Relaxed point defects in HfZrO4 (P21/c)

Each is one defect in a periodic cell, named by the atoms that it adds and removes. Nearby atoms may have rearranged, and its site needn't be the most stable one. Unless it was free, the lattice is the bulk crystal's, which may come from another functional.

Zr in place of one O atom (Hf12O47Zr13, charge +1, atomic moments summing to 0.7 μB), loosely relaxed in r2SCAN+rVV10:
72
Lattice="0 -9.6801 0 8.0549 -4.8401 -5.3653 9.4102 0 5.3962" pbc="T T T"
Hf 8.012 -9.672 -5.296
O 6.833 -11.195 -4.525
O 8.156 -13.618 -3.516
O 11.072 -12.971 -3.466
O 5.283 -8.175 -3.452
O 11.072 -8.122 -3.457
O 8.151 -8.794 -3.356
Zr 10.206 -9.891 -2.868
Hf 6.907 -12.274 -2.708
Hf 12.772 -7.267 -2.652
Hf 6.917 -7.131 -2.705
Zr 9.898 -4.851 -2.702
O 2.862 -11.236 -1.901
O 8.627 -6.314 -1.893
O 11.578 -5.765 -1.851
O 5.718 -5.696 -1.887
O 11.701 -10.653 -1.756
O 5.862 -10.568 -1.814
Zr 7.928 -9.799 -1.359
O 9.879 -8.804 -0.865
O 15.787 -13.614 -0.816
O 12.87 -13.064 -0.802
O 4.043 -8.816 -0.832
O 12.797 -8.17 -0.783
O 9.991 -3.976 -0.783
O 7.039 -3.412 -0.833
O 1.185 -3.346 -0.774
O 15.747 -8.788 -0.703
O 6.85 -7.972 -0.716
O 4.132 -3.935 -0.745
Zr 2.906 -7.295 -0.052
Zr 14.565 -12.103 0.007
Zr 14.512 -7.277 0.042
Zr 8.76 -7.148 0.013
Hf 5.812 -4.859 0.037
Hf 11.696 -4.863 0.015
Zr 2.896 -2.418 0.013
Hf 11.566 -9.67 0.077
Hf 5.643 -9.584 0.125
Zr 8.749 -2.616 0.057
O 7.508 -10.551 0.69
O 1.693 -5.774 0.661
O 13.305 -10.581 0.773
O 4.615 -6.35 0.843
O 16.249 -6.312 0.831
O 7.564 -5.662 0.832
O 1.701 -0.884 0.775
O 10.423 -11.175 0.887
O 10.466 -6.326 0.859
O 13.346 -5.752 0.854
O 4.594 -1.472 0.862
O 11.761 -8.752 1.921
O 8.85 -8.187 1.859
O 5.893 -3.913 1.878
O 11.688 -3.923 1.873
O 14.556 -3.294 1.911
O 5.927 -8.782 1.959
O 8.804 -3.284 2.042
Zr 7.677 -9.741 2.672
Zr 13.485 -9.738 2.655
Hf 4.75 -7.299 2.72
Hf 10.5 -7.258 2.718
Hf 10.543 -2.43 2.729
Zr 7.61 -4.83 2.76
Zr 13.373 -4.811 2.75
O 6.412 -6.367 3.484
O 12.206 -6.359 3.489
O 6.425 -1.541 3.49
O 9.361 -0.926 3.539
O 9.31 -5.776 3.58
O 10.602 -8.196 4.562
Hf 9.411 -9.677 5.367

Zr in place of one O atom (Hf12O47Zr13, charge +5, atomic moments summing to 0.5 μB), loosely relaxed in r2SCAN+rVV10:
72
Lattice="0 -9.6801 0 8.0549 -4.8401 -5.3653 9.4102 0 5.3962" pbc="T T T"
Hf 8.02 -9.715 -5.326
O 6.824 -11.208 -4.431
O 8.14 -13.596 -3.475
O 11.124 -13.067 -3.504
O 11.158 -8.109 -3.498
O 5.344 -8.162 -3.441
O 8.253 -8.909 -3.34
Zr 10.577 -9.877 -3.096
Hf 6.761 -12.366 -2.708
Hf 6.87 -6.987 -2.713
Zr 9.883 -4.85 -2.686
Hf 12.791 -12.221 -2.619
Hf 12.814 -7.182 -2.593
O 2.87 -11.185 -1.909
O 8.63 -6.343 -1.889
O 6.019 -10.543 -1.804
O 11.557 -5.752 -1.831
O 5.688 -5.716 -1.778
O 11.656 -10.776 -1.691
Zr 8.016 -9.676 -1.509
O 9.848 -8.998 -1.013
O 15.826 -13.559 -0.871
O 12.914 -13.089 -0.793
O 4.152 -8.779 -0.846
O 12.781 -8.189 -0.805
O 6.99 -8.13 -0.794
O 4.114 -3.861 -0.793
O 9.943 -3.942 -0.768
O 1.197 -3.36 -0.775
O 7.007 -3.361 -0.788
O 15.73 -8.826 -0.678
Zr 2.877 -7.366 -0.054
Zr 14.587 -12.064 -0.019
Hf 11.705 -4.83 0.023
Zr 2.859 -2.346 -0.031
Hf 11.562 -9.707 0.076
Zr 14.499 -7.278 0.05
Zr 8.759 -6.975 0.071
Hf 5.71 -4.748 0.099
Hf 5.605 -9.692 0.163
Zr 8.7 -2.685 0.205
O 7.571 -10.509 0.515
O 1.616 -5.9 0.719
O 13.299 -10.589 0.778
O 16.226 -6.279 0.829
O 7.461 -5.678 0.824
O 1.671 -0.883 0.796
O 10.341 -11.184 0.873
O 10.466 -6.306 0.867
O 13.307 -5.788 0.873
O 4.586 -1.487 0.87
O 4.31 -6.06 1.059
O 8.886 -8.194 1.773
O 5.975 -8.757 1.88
O 11.786 -8.75 1.905
O 11.688 -3.905 1.88
O 5.934 -3.832 1.908
O 14.558 -3.388 1.863
O 8.829 -3.351 2.054
Zr 13.487 -9.67 2.618
Zr 7.728 -9.687 2.678
Hf 10.495 -7.275 2.727
Hf 10.565 -2.399 2.734
Zr 13.293 -4.851 2.762
Zr 7.546 -4.843 2.823
O 6.376 -6.385 3.462
O 12.182 -6.379 3.52
O 6.456 -1.496 3.504
O 9.36 -0.924 3.543
O 9.269 -5.823 3.595
O 10.623 -8.233 4.548
Hf 9.401 -9.659 5.375

Zr in place of one O atom (Hf12O47Zr13, charge -1, atomic moments summing to 0.7 μB), loosely relaxed in r2SCAN+rVV10:
72
Lattice="0 -9.6801 0 8.0549 -4.8401 -5.3653 9.4102 0 5.3962" pbc="T T T"
Hf 8.016 -9.687 -5.278
O 8.164 -13.591 -3.524
O 11.07 -12.963 -3.453
O 5.26 -8.18 -3.46
O 11.077 -8.163 -3.47
O 8.173 -8.727 -3.428
Zr 10.12 -9.948 -2.818
Hf 6.971 -12.184 -2.682
Hf 6.913 -7.18 -2.688
Zr 3.997 -4.804 -2.654
Zr 9.874 -4.839 -2.677
Hf 12.744 -7.303 -2.648
O 2.843 -11.239 -1.893
O 8.6 -6.301 -1.879
O 11.558 -5.785 -1.851
O 5.702 -5.711 -1.89
O 11.751 -10.632 -1.775
O 5.838 -10.547 -1.848
Zr 7.942 -9.761 -1.374
O 9.944 -8.714 -0.871
O 7.04 -3.456 -0.851
O 15.779 -13.63 -0.793
O 12.859 -13.075 -0.815
O 4.036 -8.834 -0.818
O 12.818 -8.177 -0.774
O 10.001 -3.955 -0.788
O 1.195 -3.364 -0.77
O 15.764 -8.77 -0.71
O 6.797 -7.942 -0.705
O 4.128 -3.943 -0.745
Zr 14.543 -12.121 0.035
Hf 11.537 -9.686 0.045
Zr 2.921 -7.286 -0.046
Zr 14.523 -7.278 0.041
Zr 8.725 -7.212 0.016
Hf 11.67 -4.869 0.018
Hf 5.845 -4.85 0.021
Zr 8.782 -2.471 -0.037
Zr 2.89 -2.438 0.025
Hf 5.664 -9.599 0.115
O 1.696 -5.793 0.642
O 7.534 -10.522 0.729
O 16.229 -11.201 0.811
O 13.311 -10.584 0.777
O 4.629 -6.368 0.826
O 16.237 -6.299 0.846
O 13.346 -5.744 0.84
O 1.698 -0.892 0.792
O 10.493 -11.172 0.947
O 10.452 -6.322 0.862
O 7.538 -5.696 0.857
O 4.606 -1.49 0.863
O 11.756 -8.739 1.901
O 8.854 -8.195 1.899
O 5.883 -3.928 1.884
O 11.689 -3.935 1.878
O 14.572 -3.286 1.935
O 5.924 -8.785 1.957
O 8.789 -3.286 2.017
Zr 7.664 -9.75 2.69
Zr 13.446 -9.748 2.659
Hf 4.77 -7.275 2.709
Hf 10.51 -7.249 2.712
Zr 7.632 -4.821 2.739
Hf 10.505 -2.472 2.733
O 6.434 -6.375 3.502
O 12.221 -6.364 3.484
O 6.405 -1.544 3.484
O 9.331 -5.76 3.56
O 9.343 -0.951 3.563
O 10.608 -8.208 4.553
Hf 9.41 -9.676 5.384

Zr in place of one O atom (Hf12O47Zr13, charge -3, atomic moments summing to 0.7 μB), loosely relaxed in r2SCAN+rVV10:
72
Lattice="0 -9.6801 0 8.0549 -4.8401 -5.3653 9.4102 0 5.3962" pbc="T T T"
Hf 8.019 -9.704 -5.238
O 8.027 -13.619 -3.63
O 8.183 -8.64 -3.479
O 5.25 -8.169 -3.453
O 11.078 -8.171 -3.475
O 11.046 -12.914 -3.434
O 5.168 -3.285 -3.428
Zr 10.117 -9.971 -2.826
Hf 6.918 -7.161 -2.683
Hf 7.079 -12.122 -2.646
Hf 12.705 -7.276 -2.635
Zr 4.013 -4.779 -2.64
Zr 9.738 -4.62 -2.585
O 5.842 -10.496 -1.94
O 8.563 -6.238 -1.852
O 11.531 -5.765 -1.873
O 5.692 -5.718 -1.859
O 11.785 -10.633 -1.78
Zr 7.983 -9.731 -1.424
O 9.982 -8.665 -0.858
O 15.793 -13.643 -0.792
O 12.876 -13.102 -0.822
O 4.049 -8.856 -0.799
O 12.807 -8.162 -0.766
O 1.175 -3.351 -0.777
O 6.955 -3.431 -0.807
O 15.76 -8.784 -0.709
O 6.799 -7.958 -0.705
O 4.08 -3.962 -0.721
O 10.045 -3.995 -0.608
Zr 8.768 -12.134 -0.125
Zr 2.953 -7.286 -0.059
Hf 11.516 -9.711 0.031
Zr 14.528 -7.3 0.044
Zr 8.731 -7.203 0.004
Hf 11.708 -4.934 -0.007
Zr 2.841 -2.412 0.045
Zr 14.559 -12.163 0.076
Hf 5.711 -9.659 0.072
Hf 5.819 -4.82 0.052
O 1.726 -5.784 0.597
O 7.615 -10.474 0.74
O 16.221 -11.202 0.766
O 13.317 -10.595 0.774
O 4.636 -6.382 0.833
O 16.24 -6.326 0.824
O 4.639 -1.535 0.832
O 1.706 -0.873 0.835
O 10.512 -11.183 0.948
O 10.476 -6.354 0.867
O 13.393 -5.753 0.866
O 7.514 -5.709 0.862
O 5.896 -8.808 1.925
O 11.745 -8.748 1.89
O 8.837 -8.173 1.907
O 11.706 -3.955 1.879
O 5.865 -3.943 1.933
O 8.778 -3.322 2.004
Zr 13.434 -9.759 2.656
Zr 7.646 -9.74 2.688
Hf 4.793 -7.284 2.714
Hf 10.511 -7.259 2.715
Zr 7.638 -4.833 2.743
Hf 10.485 -2.517 2.695
O 12.236 -11.24 3.506
O 6.454 -6.41 3.511
O 12.234 -6.385 3.472
O 6.389 -1.537 3.488
O 9.326 -0.975 3.514
O 9.348 -5.762 3.556
O 10.63 -8.233 4.546
Hf 9.448 -0.053 5.358

One interstitial Zr atom (Hf24O96Zr25, charge +4), loosely relaxed in r2SCAN+rVV10:
145
Lattice="4.4664 4.8401 -10.7512 -11.6434 4.8401 -0.0206 7.177 4.8401 10.7718" pbc="T T T"
O -5.507 8.757 -9.953
O -2.601 8.175 -9.917
O 4.559 5.773 -8.918
O 1.685 6.347 -8.88
Hf -2.468 7.188 -8.087
Zr -5.421 9.687 -8.068
O 2.181 3.879 -7.268
O -0.804 8.14 -7.265
O -3.688 8.697 -7.295
O -6.599 8.178 -7.247
O 0.594 5.725 -6.224
O -2.396 6.305 -6.208
O 3.542 6.302 -6.21
O -5.178 10.576 -6.159
Hf 2.292 4.833 -5.418
Zr -6.544 7.166 -5.377
Zr -0.638 7.17 -5.41
Zr 5.214 7.264 -5.426
Hf -3.63 9.39 -5.43
Hf 2.305 9.567 -5.384
O 1.052 3.384 -4.573
O -1.891 3.945 -4.593
O 3.914 3.863 -4.572
O -4.823 8.09 -4.552
O 1.036 8.154 -4.556
O -1.89 8.705 -4.607
O 7.096 8.072 -4.458
O 3.998 8.766 -4.546
Zr -2.593 12.045 -4.144
O -0.73 11.294 -3.644
O -3.528 5.743 -3.509
O 2.343 5.74 -3.545
O -6.434 6.305 -3.469
O 5.197 6.32 -3.54
O -0.579 6.353 -3.478
O -3.592 10.437 -3.47
O 2.226 10.59 -3.542
Hf 1.135 2.493 -2.693
Zr -1.809 4.847 -2.684
Zr 4.02 4.777 -2.692
Hf 1.165 7.188 -2.709
Zr -1.738 9.363 -2.657
Zr 3.925 9.769 -2.659
Hf -4.771 7.162 -2.648
Hf 1.02 12.068 -2.63
Hf 6.611 7.193 -2.463
O 8.621 8.044 -2.151
O -3.023 3.318 -1.906
O -0.103 3.916 -1.853
O -3.036 8.074 -1.884
O 2.794 8.18 -1.899
O -5.911 8.722 -1.86
O 2.793 3.362 -1.836
O -5.966 3.908 -1.827
O -0.048 8.674 -1.824
O 5.653 8.768 -1.836
O 1.199 1.472 -0.866
O -1.665 10.564 -0.914
O -7.56 5.756 -0.781
O -1.698 5.769 -0.79
O 4.206 5.809 -0.849
O -4.666 6.299 -0.786
O 1.243 6.28 -0.842
O 4.132 10.632 -0.784
O 1.174 11.129 -0.815
O 7.042 6.306 -0.742
Zr -2.831 12.098 -0.094
Zr 2.857 2.408 0.04
Zr -2.935 2.459 0.002
Hf -5.911 4.848 0.049
Hf -0.02 4.861 -0.002
Zr 2.908 7.26 -0.016
Hf -5.866 9.624 0.018
Hf -0.025 9.646 0.046
Hf 5.815 9.727 0.027
Zr 2.873 12.077 0.036
Zr -2.964 7.206 0.067
O 7.545 8.762 0.709
O -1.23 3.383 0.833
O -4.195 3.91 0.778
O 1.644 3.912 0.816
O 4.598 8.236 0.818
O 1.647 8.718 0.806
O -4.154 8.765 0.785
O -1.195 13.043 0.778
O -7.08 8.2 0.874
O -1.296 8.236 0.909
O 0.127 10.639 1.836
O -2.729 11.175 1.79
O -5.766 5.754 1.937
O 0.078 5.804 1.871
O 5.922 5.803 1.853
O -8.653 6.342 1.906
O -2.817 6.274 1.9
O 3.052 6.326 1.873
O 5.956 10.604 1.872
O 3.021 11.133 1.895
Hf 4.715 7.307 2.646
Zr 7.693 9.642 2.633
Zr -4.006 9.786 2.609
Hf -1.048 12.134 2.63
Hf -1.096 2.418 2.659
Zr -4.037 4.735 2.657
Zr 1.792 4.859 2.659
Hf -1.16 7.216 2.73
Hf -7.003 7.252 2.722
Zr 1.789 9.636 2.699
O -5.314 8.259 3.328
O 6.425 8.181 3.445
O 0.584 3.339 3.477
O -2.334 3.832 3.523
O 0.461 8.219 3.511
O 3.482 8.722 3.527
O 3.464 3.911 3.598
O -2.61 8.514 3.704
O -3.843 5.723 4.546
O 4.803 6.405 4.535
O -1.023 11.12 4.453
O 1.857 5.791 4.572
O -1.024 6.278 4.573
O -3.929 10.607 4.559
O 1.891 10.564 4.584
O -6.799 6.424 4.721
Zr -4.56 7.48 4.996
Hf 3.558 5.076 5.325
Zr 6.543 7.349 5.344
Zr 0.62 7.303 5.407
Hf 3.574 9.659 5.393
Hf -2.213 9.776 5.395
O 5.41 4.11 6.083
O 2.364 8.183 6.216
O -0.563 8.81 6.189
O -3.338 8.286 6.336
O 3.648 5.806 7.245
O -2.129 10.689 7.225
O 0.74 6.376 7.291
O 6.62 6.422 7.274
Zr 5.384 5.095 8.118
Hf 2.414 7.305 8.099
Zr -0.51 9.654 8.116
O -1.767 8.16 8.871
O -4.665 8.736 8.869
O 2.566 6.32 9.922
O 5.486 5.771 10.007
Hf -4.432 9.678 10.723
